Relaxed point defects in SeCs2 (Pnma)

Each is one defect in a periodic cell, named by the atoms that it adds and removes. Nearby atoms may have rearranged, and its site needn't be the most stable one. Unless it was free, the lattice is the bulk crystal's, which may come from another functional.

One interstitial H atom (Cs32HSe16, charge +1), loosely relaxed in r2SCAN+rVV10:
49
Lattice="-8.6096 0 10.7768 -8.6096 0 -10.7768 -8.6096 -11.0566 0" pbc="T T T"
Cs -12.561 -6.79 -8.701
H -16.206 -9.718 -8.594
Cs -8.362 -1.594 -7.286
Se -19.018 -9.695 -6.628
Se -10.72 -4.211 -6.604
Cs -14.258 -4.109 -6.123
Cs -14.328 -9.688 -6.022
Cs -11.647 -6.93 -4.596
Cs -11.516 -1.399 -4.623
Se -15.181 -6.874 -4.143
Se -6.555 -1.449 -4.142
Cs -8.872 -4.23 -3.464
Cs -17.478 -4.078 -3.459
Cs -17.457 -9.699 -3.389
Cs -21.791 -9.687 -2.051
Cs -13.202 -9.673 -1.981
Cs -13.173 -4.141 -1.937
Se -19.53 -6.964 -1.166
Se -10.806 -6.866 -1.229
Se -2.199 -1.42 -1.228
Se -10.907 -1.345 -1.172
Cs -15.957 -6.898 -0.756
Cs -7.276 -6.882 -0.831
Cs -15.898 -1.408 -0.821
Cs -7.33 -1.398 -0.755
Cs -10.226 -9.672 0.69
Cs -18.529 -4.181 0.749
Cs -18.484 -9.68 0.781
Cs -9.894 -4.12 0.752
Se -14.898 -9.671 1.183
Se -6.384 -4.185 1.215
Se -15.011 -4.109 1.227
Se -23.629 -9.671 1.278
Cs -12.674 -6.789 1.899
Cs -4.059 -1.497 1.906
Cs -12.556 -1.512 2.067
Cs -16.943 -6.978 3.465
Cs -8.361 -6.75 3.479
Cs -8.331 -1.316 3.464
Se -19.408 -9.681 4.145
Se -10.69 -4.105 4.172
Cs -14.004 -9.679 4.539
Cs -14.22 -4.202 4.659
Cs -11.492 -6.926 6.155
Cs -11.629 -1.381 6.18
Se -15.068 -6.996 6.575
Se -6.471 -1.308 6.581
Cs -17.479 -9.675 7.226
Cs -13.168 -4.156 8.831

One interstitial H atom (Cs32HSe16, charge -1), loosely relaxed in r2SCAN+rVV10:
49
Lattice="-8.6096 0 10.7768 -8.6096 0 -10.7768 -8.6096 -11.0566 0" pbc="T T T"
H -9.495 -1.413 -9.365
Cs -12.573 -6.829 -8.846
Cs -8.406 -1.382 -6.887
Se -19.325 -9.619 -6.494
Se -10.702 -4.229 -6.499
Cs -14.184 -9.715 -6.18
Cs -14.249 -4.141 -6.175
Cs -11.578 -7.002 -4.588
Cs -11.672 -1.401 -4.607
Se -15.134 -6.937 -4.233
Se -6.401 -1.4 -4.014
Cs -17.45 -9.671 -3.405
Cs -8.839 -4.181 -3.401
Cs -17.499 -4.098 -3.417
Cs -21.78 -9.691 -2.001
Cs -13.172 -4.186 -2.007
Cs -13.137 -9.775 -1.945
Se -10.793 -6.977 -1.212
Se -19.399 -6.901 -1.208
Se -10.827 -1.411 -1.244
Cs -15.848 -6.957 -0.812
Cs -7.243 -6.918 -0.807
Cs -7.294 -1.409 -0.706
Cs -15.999 -1.405 -0.592
Cs -18.57 -9.687 0.739
Cs -9.967 -4.195 0.737
Cs -9.789 -9.785 0.827
Cs -18.392 -4.09 0.826
Se -14.99 -9.713 1.199
Se -23.431 -9.6 1.181
Se -14.822 -4.276 1.173
Se -6.385 -4.165 1.205
Cs -3.78 -1.412 1.841
Cs -12.579 -7.044 1.93
Cs -12.667 -1.411 1.867
Cs -16.934 -6.929 3.413
Cs -8.328 -6.925 3.42
Cs -8.293 -1.407 3.399
Se -19.236 -9.671 4.128
Se -10.635 -4.184 4.129
Cs -14.266 -9.715 4.602
Cs -14.2 -4.138 4.596
Cs -11.601 -1.401 5.954
Cs -11.595 -6.851 6.192
Se -15.143 -6.92 6.547
Se -6.544 -1.404 6.644
Cs -17.498 -9.761 7.366
Cs -13.137 -4.098 8.84
Se -10.858 -1.408 9.25

One interstitial H atom (Cs32HSe16, atomic moments summing to 0.5 μB), loosely relaxed in r2SCAN+rVV10:
49
Lattice="-8.6096 0 10.7768 -8.6096 0 -10.7768 -8.6096 -11.0566 0" pbc="T T T"
Cs -12.658 -6.915 -8.821
Cs -8.339 -1.385 -7.343
Se -19.292 -9.676 -6.59
Se -10.681 -4.151 -6.589
Cs -14.238 -9.681 -6.153
Cs -14.248 -4.141 -6.163
Cs -11.586 -1.385 -4.684
Cs -11.604 -6.894 -4.595
Se -15.147 -6.911 -4.178
Se -6.565 -1.387 -4.167
Cs -17.469 -9.656 -3.428
Cs -8.858 -4.172 -3.429
Cs -17.47 -4.14 -3.419
Cs -13.169 -9.675 -1.949
Cs -21.805 -9.643 -1.944
Cs -13.195 -4.183 -1.943
Se -10.932 -1.383 -1.27
Se -19.452 -6.915 -1.196
Se -10.842 -6.912 -1.196
Se -2.225 -1.386 -1.183
Cs -15.91 -6.913 -0.767
Cs -7.301 -6.914 -0.767
Cs -15.886 -1.385 -0.757
Cs -7.304 -1.385 -0.721
H -9.997 -1.385 0.594
Cs -9.937 -9.676 0.783
Cs -18.519 -9.639 0.846
Cs -18.545 -4.154 0.784
Cs -9.909 -4.193 0.848
Se -23.6 -9.676 1.217
Se -14.964 -9.661 1.201
Se -14.99 -4.153 1.217
Se -6.355 -4.169 1.202
Cs -4.054 -1.386 1.947
Cs -12.66 -6.913 1.956
Cs -12.626 -1.386 2
Cs -16.963 -6.897 3.468
Cs -8.353 -6.931 3.466
Cs -8.378 -1.386 3.461
Se -19.304 -9.655 4.243
Se -10.696 -4.171 4.242
Cs -14.248 -9.686 4.613
Cs -14.238 -4.145 4.624
Cs -11.603 -6.934 6.181
Cs -11.613 -1.387 6.197
Se -15.146 -6.919 6.599
Se -6.496 -1.387 6.623
Cs -17.47 -9.689 7.358
Cs -13.169 -4.154 8.829
